Relaxed structures from a DFT study of these cases:
- an O vacancy with added NH near the interface of amorphous Al2O3 on amorphous InGaZnO4
- an O vacancy near the interface of amorphous Al2O3 on amorphous InGaZnO4

They can include metastable forms and reference structures, such as a clean host or a free molecule. Learned potentials proposed many of the starting structures, and made any amorphous part.

A periodic cell (Al52Ga20HIn20NO157Zn20, charge +1, net moment 1 μB), relaxed in r2SCAN:
271
Lattice="11 0 0 0 11 0 0 0 25.6374" pbc="T T T"
O 7.578 9.482 0.247
Ga 8.287 3.729 0.308
O 0.275 9.925 0.255
In 2.572 3.956 0.487
Zn 6.916 0.248 0.676
Zn 3.549 0.546 0.661
O 5.729 7.183 0.683
Ga 5.694 5.298 1.082
O 8.974 5.314 1.062
In 10.949 6.146 1.129
In 3.583 7.517 1.08
O 1.391 7.721 1.133
In 9.414 9.094 1.083
O 5.872 3.238 1.191
O 3.841 5.388 1.328
O 3.105 2.214 1.626
O 9.048 2.665 1.649
Zn 10.956 2.895 1.641
O 3.354 9.82 1.581
O 0.399 0.979 1.758
Zn 1.48 9.646 1.84
O 0.903 4.478 2.174
O 5.835 0.309 2.353
O 9.651 7.511 2.546
O 8.812 10.574 2.545
Ga 5.813 2.126 2.591
O 6.407 5.55 2.904
Zn 8.469 5.759 2.908
Ga 10.387 0.31 3.127
O 4.328 7.719 3.079
Ga 2.862 2.025 3.414
O 0.412 9.719 3.494
In 4.308 9.901 3.463
Zn 8.848 2.851 3.553
O 1.114 6.724 3.734
O 7.127 2.111 3.906
O 4.609 2.704 3.912
Ga 1.348 4.873 3.946
Zn 5.001 4.697 3.994
Ga 10.769 7.961 3.96
O 2.932 0.367 4.14
In 6.092 7.376 4.236
In 7.447 10.939 4.229
O 1.641 2.989 4.342
O 9.274 4.558 4.286
Zn 2.946 7.115 4.312
O 10.077 1.454 4.538
O 6.062 9.428 4.455
O 3.211 5.162 4.561
Zn 1.618 10.196 5.003
O 7.912 6.957 5.113
O 2.985 8.864 5.116
Ga 5.737 2.38 5.528
Zn 0.068 2.896 5.628
O 8.804 10.093 5.623
O 6.134 4.232 5.69
O 10.677 8.09 5.761
O 0.808 4.836 5.851
O 6.664 0.899 6.042
In 8.244 5.063 5.99
O 4.965 6.876 5.987
In 2.739 3.914 6.282
O 4.137 2.258 6.566
In 9.818 0.494 6.714
Zn 0.369 6.502 6.657
In 8.733 8.257 6.684
O 0.88 10.697 6.731
In 3.891 8.342 6.929
Zn 2.742 0.839 7.087
O 1.475 2.422 7.117
O 9.736 2.576 7.113
Zn 5.326 5.442 7.195
O 9.511 6.242 7.388
O 4.186 10.385 7.363
O 1.804 7.622 7.565
O 7.014 8.773 7.808
Ga 0.83 9.214 7.849
In 6.397 10.809 7.766
N 7.549 4.443 7.934
O 3.854 4.444 7.988
O 8.451 0.359 8.387
Ga 4.344 2.662 8.515
O 10.126 8.903 8.482
O 6.037 1.884 8.638
In 8.101 2.491 8.59
H 6.938 5.032 8.568
In 0.319 2.951 8.779
O 3.284 1.127 9.109
Zn 9.087 5.51 9.106
O 5.801 6.019 9.103
O 4.222 8.275 9.058
O 1.945 9.665 9.336
Ga 3.876 10.163 9.272
O 10.954 0.995 9.418
Zn 2.207 7.523 9.534
In 6.312 8.055 9.627
O 9.572 3.777 9.704
O 5.665 10.401 9.893
O 1.687 3.86 10.018
Zn 1.636 0.431 10.087
Ga 9.963 7.951 10.083
O 8.314 7.017 10.171
O 4.504 3.376 10.346
Ga 4.609 5.241 10.28
O 0.375 6.81 10.287
In 9.366 0.156 10.411
Zn 5.992 1.366 10.551
O 7.948 1.699 10.66
O 3.139 6.373 10.745
Ga 2.867 2.962 11.198
O 9.747 9.338 11.297
In 1.181 5.289 11.598
O 2.155 1.351 11.659
In 9.163 2.96 11.782
O 3.414 9.346 11.766
O 5.415 5.895 11.905
Ga 4.221 7.491 11.921
O 5.929 8.423 11.937
Zn 7.51 6.333 11.953
O 5.181 1.22 12.256
O 10.996 3.604 12.306
Zn 5.071 10.303 12.288
O 8.143 4.629 12.437
O 10.078 0.964 12.485
O 2.832 4.195 12.54
Ga 0.882 1.226 12.956
Ga 9.814 8.912 13.111
O 8.308 7.758 13.217
Ga 2.312 9.114 13.273
Zn 4.364 4.88 13.4
O 0.563 8.258 13.371
O 3.282 7.354 13.467
O 0.542 5.606 13.609
Ga 5.954 2.022 13.675
O 7.828 2.189 13.726
Ga 6.694 8.436 13.777
O 1.506 10.729 13.846
O 5.894 3.831 13.973
O 6.27 10.196 14.035
Al 0.066 3.983 14.105
Al 7.742 4.094 14.071
O 0.807 2.364 14.353
Al 0.646 6.979 14.619
O 9.522 9.966 14.579
In 9.322 1.08 14.789
O 9.413 3.805 14.855
O 7.454 5.606 15.038
O 3.115 9.24 15.062
O 5.73 7.617 15.215
O 4.133 5.693 15.305
Al 3.649 7.514 15.296
O 5.342 1.458 15.363
O 10.21 7.258 15.589
Al 1.938 10.443 15.592
O 1.983 6.769 15.697
Al 6.189 10.926 15.652
O 3.064 3.383 15.774
Al 5.819 5.717 15.833
O 0.682 4.252 15.982
Al 2.461 5.042 16.046
Al 8.65 6.505 16.039
Al 1.394 2.5 16.069
Al 9.837 8.997 16.074
O 7.831 0.317 16.208
O 2.245 0.987 16.286
O 8.185 8.261 16.335
O 0.483 9.676 16.349
Al 4.592 2.762 16.391
O 10.503 1.871 16.506
Al 9.773 3.564 16.679
O 5.735 4.114 16.756
O 5.531 9.753 16.779
Al 6.52 8.231 16.934
O 8.052 2.817 17.242
O 8.919 5.155 17.185
O 3.953 7.665 17.27
O 6.641 6.404 17.369
Al 7.262 4.339 17.625
O 2.741 10.171 17.701
Al 7.888 1.153 17.772
O 2.507 5.209 17.82
Al 4.194 9.309 17.843
O 4.289 1.946 17.911
O 1.534 2.59 18.03
Al 2.633 1.053 18.131
Al 1 9.595 18.062
Al 2.73 6.873 18.318
O 10.316 3.526 18.487
O 1.372 7.954 18.54
O 10.181 9.105 18.519
O 6.472 0.538 18.636
Al 10.874 1.792 18.625
Al 1.161 4.307 18.648
O 6.749 8.515 18.709
O 0.868 0.215 18.814
O 9.31 0.819 18.757
O 0.123 5.754 18.884
Al 9.458 5.061 19.211
Al 7.205 6.801 19.151
O 7.465 4.757 19.331
O 8.946 6.848 19.317
Al 10.7 7.449 19.261
Al 5.11 1.528 19.461
O 4.552 9.35 19.63
Al 9.474 10.3 19.644
Al 6.377 9.98 19.791
O 3.333 0.905 19.879
O 3.454 6.741 19.931
O 1.887 4.243 20.339
O 5.948 6.403 20.35
O 0.447 1.928 20.428
O 5.983 2.817 20.445
O 7.99 10.179 20.508
Al 0.972 0.209 20.705
Al 4.838 7.774 20.74
Al 6.151 4.637 20.79
O 2.07 9.769 20.846
O 5.563 0.366 20.874
O 9.768 4.724 20.94
Al 3.757 10.491 20.939
O 0.108 7.492 20.991
Al 2.948 5.484 21.058
O 10.447 10.369 21.07
Al 1.297 3 21.474
O 6.192 8.791 21.464
O 4.379 4.59 21.641
Al 6.592 1.672 21.811
Al 0.051 5.797 21.81
Al 1.663 8.183 21.77
O 3.609 8.235 22.011
Al 7.589 9.622 22.137
O 8.262 2.347 22.241
O 1.818 6.285 22.152
O 7.19 4.865 22.301
Al 8.872 4.196 22.387
O 0.995 0.487 22.521
O 2.693 2.466 22.501
O 0.427 3.974 22.632
O 3.865 10.935 22.759
Al 4.142 3.382 22.919
Al 10.607 10.251 22.863
O 6.988 0.112 23.008
O 9.059 9.085 22.99
O 5.612 2.411 23.125
O 9.792 5.95 23.096
Al 2.465 0.86 23.302
O 0.768 8.871 23.277
O 5.029 6.446 23.633
Al 4.149 7.915 23.639
Al 6.583 5.763 23.714
Al 5.35 10.833 23.74
Al 9.28 7.473 23.767
Al 8.697 1.718 23.861
O 9.998 0.535 24.185
O 9.308 3.541 24.202
O 7.585 7.168 24.203
Al 0.093 3.936 24.326
O 5.367 9.129 24.263
O 4.063 3.486 24.689
O 2.833 8.06 24.773
O 2.136 0.545 24.964
Al 5.717 2.661 25.02
Al 1.048 8.412 25.015
O 6.687 4.6 25.094
O 5.198 0.822 25.225
O 7.505 1.956 25.182
O 1.004 5.15 25.2
O 10.267 7.679 25.237
Al 6.566 8.222 25.214
O 0.566 2.585 25.359
Al 0.433 0.752 25.51

A periodic cell (Al52Ga20HIn20NO157Zn20), relaxed in r2SCAN:
271
Lattice="11 0 0 0 11 0 0 0 25.6374" pbc="T T T"
O 7.572 9.49 0.213
O 0.274 9.925 0.234
Ga 8.293 3.757 0.315
In 2.565 3.959 0.484
Zn 6.961 0.264 0.702
Zn 3.549 0.558 0.672
O 5.706 7.198 0.662
In 9.405 9.095 1.05
Ga 5.687 5.308 1.064
O 8.961 5.336 1.09
In 3.569 7.522 1.074
O 1.384 7.73 1.133
O 5.844 3.242 1.17
In 10.942 6.154 1.175
O 3.833 5.394 1.307
O 3.073 2.22 1.632
O 9.067 2.676 1.627
Zn 10.974 2.902 1.638
O 3.331 9.831 1.582
O 0.393 0.978 1.731
Zn 1.455 9.654 1.842
O 0.908 4.482 2.188
O 5.825 0.32 2.355
O 8.758 10.625 2.439
O 9.62 7.551 2.537
Ga 5.782 2.147 2.58
O 6.375 5.565 2.86
Zn 8.433 5.809 2.948
Ga 10.336 0.318 3.067
O 4.264 7.713 3.077
Ga 2.82 2.044 3.426
Zn 8.85 2.893 3.533
O 0.362 9.739 3.481
In 4.239 9.899 3.482
O 1.03 6.725 3.714
O 7.127 2.153 3.855
O 4.568 2.7 3.891
Zn 4.944 4.716 3.95
Ga 1.298 4.88 3.986
Ga 10.711 7.989 3.979
O 2.872 0.379 4.137
In 7.358 10.952 4.135
In 6.025 7.361 4.23
O 9.298 4.582 4.282
Zn 2.861 7.124 4.29
O 1.596 3.003 4.357
O 6.003 9.418 4.43
O 10.069 1.463 4.478
O 3.165 5.186 4.556
O 7.873 6.914 5.023
Zn 1.555 10.227 5.017
O 2.903 8.871 5.094
Ga 5.716 2.454 5.505
O 8.737 10.044 5.462
O 6.045 4.305 5.574
Zn 0.131 2.924 5.691
O 10.627 8.121 5.778
O 6.587 0.912 5.949
O 0.831 4.891 5.911
In 8.188 5.01 5.976
O 4.924 6.933 6.011
In 2.789 4.025 6.365
In 9.761 0.495 6.481
O 4.155 2.324 6.6
In 8.644 8.229 6.611
Zn 0.247 6.518 6.742
O 0.809 10.727 6.735
In 3.786 8.371 6.922
Zn 2.745 0.92 7.11
O 9.825 2.518 7.081
O 1.54 2.502 7.183
Zn 5.415 5.621 7.296
O 4.125 10.428 7.318
O 9.385 6.308 7.41
O 1.717 7.676 7.605
In 6.344 10.83 7.676
N 7.51 4.301 7.837
O 6.994 8.801 7.779
H 6.525 4.08 7.901
Ga 0.783 9.282 7.909
O 3.97 4.503 8.034
O 8.441 0.34 8.165
In 8.19 2.455 8.566
Ga 4.399 2.684 8.563
O 10.095 9.016 8.639
O 6.072 1.849 8.663
In 0.305 2.991 8.823
Zn 8.532 5.453 9.046
O 4.17 8.327 9.024
O 3.317 1.153 9.148
O 5.855 6.127 9.172
Ga 3.865 10.216 9.242
O 1.936 9.741 9.352
O 10.959 1.07 9.583
Zn 2.234 7.588 9.579
In 6.291 8.139 9.646
O 9.541 3.774 9.695
O 5.69 10.367 9.823
O 1.738 3.865 10.024
In 9.371 10.874 10.024
Ga 9.97 7.845 10.134
Zn 1.653 0.475 10.169
O 8.29 7.027 10.22
Ga 4.673 5.277 10.294
O 4.557 3.412 10.371
O 0.479 6.879 10.372
Zn 6.123 1.257 10.557
O 8.087 1.471 10.602
O 3.198 6.402 10.754
Ga 2.917 2.979 11.212
O 9.758 9.308 11.313
In 1.212 5.287 11.6
O 2.216 1.375 11.729
In 9.236 2.828 11.725
O 3.399 9.355 11.805
O 5.457 5.912 11.958
Zn 7.542 6.252 11.973
Ga 4.237 7.497 11.952
O 5.91 8.47 11.95
O 5.231 1.214 12.233
O 0.008 3.628 12.287
O 8.159 4.515 12.393
Zn 5.024 10.315 12.371
O 2.868 4.223 12.541
O 10.134 1.031 12.758
Ga 0.952 1.257 13.046
Ga 9.815 8.911 13.118
O 8.317 7.722 13.223
Ga 2.313 9.11 13.313
Zn 4.388 4.895 13.41
O 0.573 8.264 13.414
O 3.294 7.35 13.496
O 0.601 5.6 13.64
Ga 5.948 2.026 13.681
O 7.801 2.164 13.764
Ga 6.708 8.424 13.76
O 1.551 10.737 13.906
O 5.898 3.834 14
Al 7.779 4.041 14.05
Al 0.093 3.978 14.074
O 6.27 10.18 14.053
O 1.006 2.486 14.36
Al 0.674 6.973 14.645
O 9.506 9.914 14.607
In 9.33 1.05 14.782
O 9.46 3.784 14.844
O 7.492 5.566 15.031
O 3.146 9.229 15.098
O 5.76 7.598 15.216
O 4.153 5.689 15.332
Al 3.677 7.504 15.316
O 5.335 1.44 15.369
O 10.236 7.229 15.614
Al 1.974 10.433 15.642
O 2.006 6.772 15.736
Al 6.203 10.919 15.658
O 3.096 3.395 15.837
Al 5.853 5.677 15.817
Al 8.671 6.48 16.039
Al 1.435 2.513 16.096
O 0.691 4.261 16.085
Al 2.482 5.046 16.08
Al 9.857 8.966 16.081
O 7.843 0.3 16.218
O 2.273 0.988 16.317
Al 4.617 2.748 16.411
O 8.21 8.229 16.363
O 0.499 9.66 16.371
O 10.553 1.861 16.49
Al 9.836 3.563 16.666
O 5.767 4.089 16.767
O 5.553 9.743 16.788
Al 6.534 8.209 16.927
O 8.091 2.798 17.24
O 8.944 5.137 17.192
O 3.984 7.659 17.292
O 6.66 6.38 17.364
Al 7.297 4.314 17.621
O 2.755 10.157 17.711
Al 7.911 1.141 17.772
Al 4.216 9.305 17.848
O 4.315 1.928 17.93
O 2.541 5.21 17.855
O 1.56 2.579 18.065
Al 1.011 9.582 18.083
Al 2.654 1.048 18.151
Al 2.752 6.875 18.331
O 10.334 3.511 18.499
O 10.198 9.092 18.543
O 6.498 0.526 18.648
Al 10.896 1.784 18.628
Al 1.169 4.305 18.633
O 1.389 7.945 18.563
O 6.758 8.497 18.71
O 0.884 0.205 18.83
O 9.332 0.806 18.757
O 0.131 5.747 18.885
Al 7.216 6.782 19.142
Al 9.471 5.044 19.209
O 7.479 4.736 19.331
O 8.954 6.832 19.328
Al 10.707 7.436 19.268
Al 5.132 1.51 19.474
O 4.568 9.343 19.636
Al 9.487 10.293 19.653
Al 6.395 9.965 19.79
O 3.351 0.89 19.895
O 3.47 6.743 19.948
O 1.882 4.249 20.345
O 5.96 6.388 20.345
O 0.452 1.919 20.445
O 5.997 2.802 20.456
O 8.003 10.169 20.515
Al 0.98 0.204 20.716
Al 4.856 7.763 20.744
Al 6.163 4.624 20.782
O 5.581 0.35 20.883
O 9.78 4.711 20.943
O 2.074 9.762 20.85
O 0.115 7.48 20.999
Al 3.767 10.47 20.951
Al 2.957 5.478 21.058
O 10.454 10.366 21.081
Al 1.3 3.004 21.475
O 6.211 8.773 21.468
O 4.386 4.577 21.634
Al 6.603 1.66 21.82
Al 0.064 5.787 21.812
Al 1.669 8.178 21.771
O 3.622 8.252 22.007
Al 7.596 9.618 22.143
O 8.269 2.345 22.25
O 1.835 6.286 22.158
O 7.194 4.86 22.298
Al 8.876 4.197 22.387
O 1.004 0.474 22.534
O 2.697 2.461 22.495
O 0.445 3.983 22.641
O 3.874 10.938 22.764
Al 4.147 3.374 22.913
Al 10.613 10.246 22.87
O 6.994 0.107 23.015
O 9.066 9.083 22.996
O 5.615 2.402 23.128
O 9.795 5.946 23.092
Al 2.474 0.861 23.305
O 0.769 8.861 23.275
O 5.028 6.444 23.609
Al 4.147 7.914 23.636
Al 6.583 5.764 23.704
Al 9.283 7.467 23.765
Al 5.355 10.836 23.752
Al 8.704 1.729 23.872
O 10.001 0.542 24.185
O 9.311 3.55 24.205
O 7.582 7.17 24.193
Al 0.094 3.954 24.332
O 5.359 9.129 24.254
O 4.059 3.485 24.681
O 2.828 8.052 24.765
O 2.145 0.551 24.966
Al 5.713 2.652 25.021
Al 1.043 8.402 25.014
O 6.694 4.613 25.091
O 5.201 0.821 25.236
O 7.506 1.963 25.186
O 0.99 5.168 25.218
O 10.265 7.671 25.234
Al 6.559 8.227 25.2
O 0.579 2.595 25.346
Al 0.439 0.758 25.498

A periodic cell (Al52Ga20HIn20NO157Zn20), relaxed in r2SCAN:
271
Lattice="11 0 0 0 11 0 0 0 25.6374" pbc="T T T"
O 7.592 9.449 0.212
O 0.301 9.897 0.248
Ga 8.31 3.731 0.313
In 2.578 3.927 0.483
Zn 6.941 0.214 0.637
Zn 3.57 0.489 0.669
O 5.72 7.151 0.659
In 9.43 9.062 1.047
Ga 5.718 5.271 1.074
O 8.966 5.324 1.074
In 3.588 7.468 1.09
O 1.399 7.688 1.13
O 5.857 3.19 1.174
In 10.954 6.121 1.16
O 3.864 5.333 1.352
O 3.051 2.163 1.587
O 9.083 2.667 1.628
Zn 10.982 2.879 1.635
O 3.369 9.746 1.571
O 0.416 0.96 1.744
Zn 1.492 9.606 1.846
O 0.943 4.452 2.166
O 5.815 0.213 2.296
Ga 5.851 2.038 2.544
O 9.655 7.514 2.531
O 8.835 10.548 2.468
O 6.409 5.496 2.885
Zn 8.467 5.783 2.945
Ga 10.394 0.278 3.095
O 4.326 7.623 3.102
Ga 2.8 1.96 3.373
O 0.426 9.705 3.492
In 4.318 9.81 3.462
Zn 8.847 2.858 3.551
O 1.067 6.703 3.7
O 7.21 1.955 3.777
O 4.569 2.584 3.807
Zn 4.905 4.615 3.841
Ga 1.312 4.854 3.963
Ga 10.744 7.963 3.966
O 2.913 0.294 4.079
In 7.418 10.829 4.114
O 9.456 4.55 4.195
O 1.647 2.979 4.344
Zn 2.886 7.096 4.279
In 6.077 7.223 4.345
O 6.087 9.283 4.389
O 10.131 1.441 4.494
O 3.196 5.157 4.549
Zn 1.633 10.156 5.034
O 8.008 6.878 5.056
O 3.001 8.813 5.128
O 6.047 3.958 5.392
Ga 5.51 2.191 5.45
O 8.792 10.069 5.53
Zn 0.186 2.887 5.658
O 10.703 8.139 5.763
O 6.433 0.715 5.862
O 0.838 4.92 5.886
In 8.714 5.068 6.045
O 5.061 6.805 6.175
H 6.493 4.186 6.271
In 2.798 4.06 6.377
In 9.788 0.568 6.519
O 4.031 2.265 6.585
In 8.724 8.263 6.654
O 0.872 10.768 6.728
Zn 0.422 6.593 6.753
O 9.742 2.67 6.993
In 3.9 8.317 6.956
Zn 2.651 0.924 7.17
O 1.476 2.575 7.214
O 4.122 10.401 7.353
O 9.589 6.402 7.516
N 7.371 4.536 7.562
Zn 5.662 5.583 7.586
O 1.795 7.734 7.632
In 6.344 10.816 7.7
O 7.054 8.808 7.852
Ga 0.83 9.329 7.92
O 4.02 4.512 7.992
O 8.395 0.492 8.124
In 8 2.665 8.418
O 6.02 1.871 8.617
Ga 4.376 2.733 8.551
O 10.113 9.095 8.591
In 0.196 3.092 8.809
Zn 8.401 5.541 8.98
O 3.297 1.19 9.149
O 4.204 8.332 9.078
Ga 3.862 10.233 9.255
O 1.945 9.783 9.383
O 10.924 1.117 9.468
O 5.923 6.131 9.458
O 9.384 3.836 9.627
Zn 2.273 7.63 9.618
In 6.307 8.194 9.732
O 5.683 10.412 9.848
O 1.675 3.908 10.011
In 9.308 10.987 9.993
Zn 1.6 0.543 10.122
Ga 9.982 7.915 10.091
O 8.317 7.085 10.225
O 4.526 3.419 10.389
O 0.499 6.97 10.383
Ga 4.688 5.272 10.498
Zn 6.079 1.315 10.553
O 8.019 1.552 10.571
O 3.195 6.421 10.809
Ga 2.857 2.998 11.184
O 9.733 9.392 11.263
In 1.203 5.348 11.594
O 2.151 1.4 11.708
In 9.16 2.887 11.692
O 3.386 9.375 11.837
Zn 7.541 6.299 11.976
Ga 4.214 7.524 12.02
O 5.892 8.493 11.976
O 5.413 5.944 12.139
O 5.197 1.239 12.242
O 10.923 3.718 12.239
O 8.073 4.541 12.393
Zn 5.006 10.344 12.391
O 2.844 4.239 12.514
O 10.097 1.089 12.73
Ga 0.913 1.272 13.045
Ga 9.79 8.96 13.064
O 8.302 7.765 13.207
Ga 2.276 9.142 13.325
O 0.534 8.293 13.399
Zn 4.311 4.876 13.499
O 3.221 7.378 13.531
O 0.623 5.617 13.648
Ga 5.915 2.036 13.695
O 7.768 2.192 13.765
Ga 6.694 8.447 13.781
O 1.507 10.764 13.919
O 5.852 3.834 14.05
Al 0.043 4.011 14.027
Al 7.729 4.067 14.058
O 6.248 10.202 14.068
O 0.984 2.542 14.324
Al 0.655 7.003 14.636
O 9.48 9.951 14.563
In 9.294 1.081 14.766
O 9.43 3.83 14.829
O 7.457 5.594 15.035
O 3.114 9.262 15.112
O 5.733 7.624 15.227
Al 3.632 7.534 15.34
O 5.307 1.454 15.386
O 4.115 5.721 15.363
O 10.201 7.248 15.586
Al 1.939 10.457 15.659
Al 6.181 10.939 15.675
O 3.067 3.424 15.827
Al 5.822 5.71 15.834
O 1.961 6.802 15.763
Al 8.645 6.499 16.039
Al 9.824 8.989 16.023
Al 1.398 2.538 16.075
O 0.66 4.279 16.113
Al 2.435 5.07 16.094
O 7.828 0.311 16.218
O 2.243 1.019 16.309
O 8.187 8.259 16.348
O 10.526 1.883 16.448
Al 4.592 2.778 16.412
O 0.453 9.68 16.374
Al 9.825 3.589 16.655
O 5.739 4.12 16.785
O 5.528 9.762 16.802
Al 6.516 8.234 16.937
O 8.071 2.814 17.225
O 8.925 5.156 17.189
O 3.956 7.679 17.297
O 6.649 6.408 17.37
Al 7.282 4.326 17.619
O 2.719 10.177 17.698
Al 7.901 1.159 17.768
Al 4.183 9.326 17.85
O 4.291 1.952 17.931
O 2.524 5.222 17.864
Al 2.629 1.069 18.146
O 1.531 2.589 18.066
Al 0.971 9.591 18.088
Al 2.731 6.888 18.338
O 10.308 3.519 18.496
O 6.485 0.544 18.643
Al 1.148 4.316 18.632
O 1.373 7.959 18.571
O 10.188 9.102 18.585
Al 10.882 1.801 18.654
O 6.753 8.514 18.717
O 0.864 0.216 18.837
O 9.32 0.824 18.759
O 0.114 5.757 18.89
Al 7.206 6.798 19.147
Al 9.456 5.053 19.214
O 7.47 4.744 19.329
O 8.941 6.84 19.342
Al 10.693 7.447 19.285
Al 5.119 1.524 19.468
O 4.551 9.353 19.634
Al 9.477 10.314 19.665
Al 6.383 9.98 19.79
O 3.335 0.9 19.889
O 3.461 6.748 19.948
O 1.875 4.249 20.342
O 5.954 6.394 20.35
O 0.442 1.922 20.456
O 5.998 2.805 20.452
O 7.99 10.188 20.518
Al 0.972 0.204 20.724
Al 4.846 7.768 20.743
Al 6.162 4.626 20.781
O 5.567 0.359 20.876
O 9.777 4.705 20.941
O 2.069 9.761 20.854
Al 3.756 10.482 20.942
O 0.112 7.476 21.014
Al 2.954 5.475 21.054
O 10.442 10.378 21.096
Al 1.308 3.001 21.476
O 6.201 8.781 21.463
O 4.384 4.572 21.626
Al 6.605 1.656 21.815
Al 0.065 5.776 21.814
Al 1.672 8.171 21.777
O 3.618 8.233 22.016
Al 7.598 9.608 22.139
O 8.276 2.327 22.249
O 1.834 6.275 22.16
O 7.198 4.845 22.297
Al 8.882 4.183 22.387
O 1.006 0.474 22.539
O 2.703 2.456 22.499
O 0.442 3.97 22.638
O 3.871 10.925 22.755
Al 4.154 3.372 22.912
Al 10.617 10.236 22.88
O 6.989 0.091 23.009
O 9.066 9.064 22.992
O 5.623 2.403 23.122
O 9.794 5.926 23.093
Al 2.478 0.853 23.308
O 0.782 8.857 23.281
O 5.036 6.415 23.612
Al 4.152 7.882 23.639
Al 6.591 5.737 23.71
Al 5.352 10.803 23.732
Al 9.286 7.449 23.762
Al 8.716 1.708 23.87
O 10.006 0.512 24.196
O 9.319 3.527 24.204
O 7.589 7.143 24.193
Al 0.105 3.923 24.33
O 5.365 9.101 24.256
O 4.072 3.477 24.68
O 2.84 8.008 24.773
O 2.159 0.514 24.965
Al 5.722 2.631 25.014
Al 1.061 8.377 25.014
O 6.703 4.58 25.096
O 5.201 0.796 25.209
O 7.514 1.93 25.179
O 1.006 5.136 25.208
O 10.281 7.65 25.224
Al 6.566 8.194 25.203
O 0.586 2.561 25.339
Al 0.459 0.729 25.511
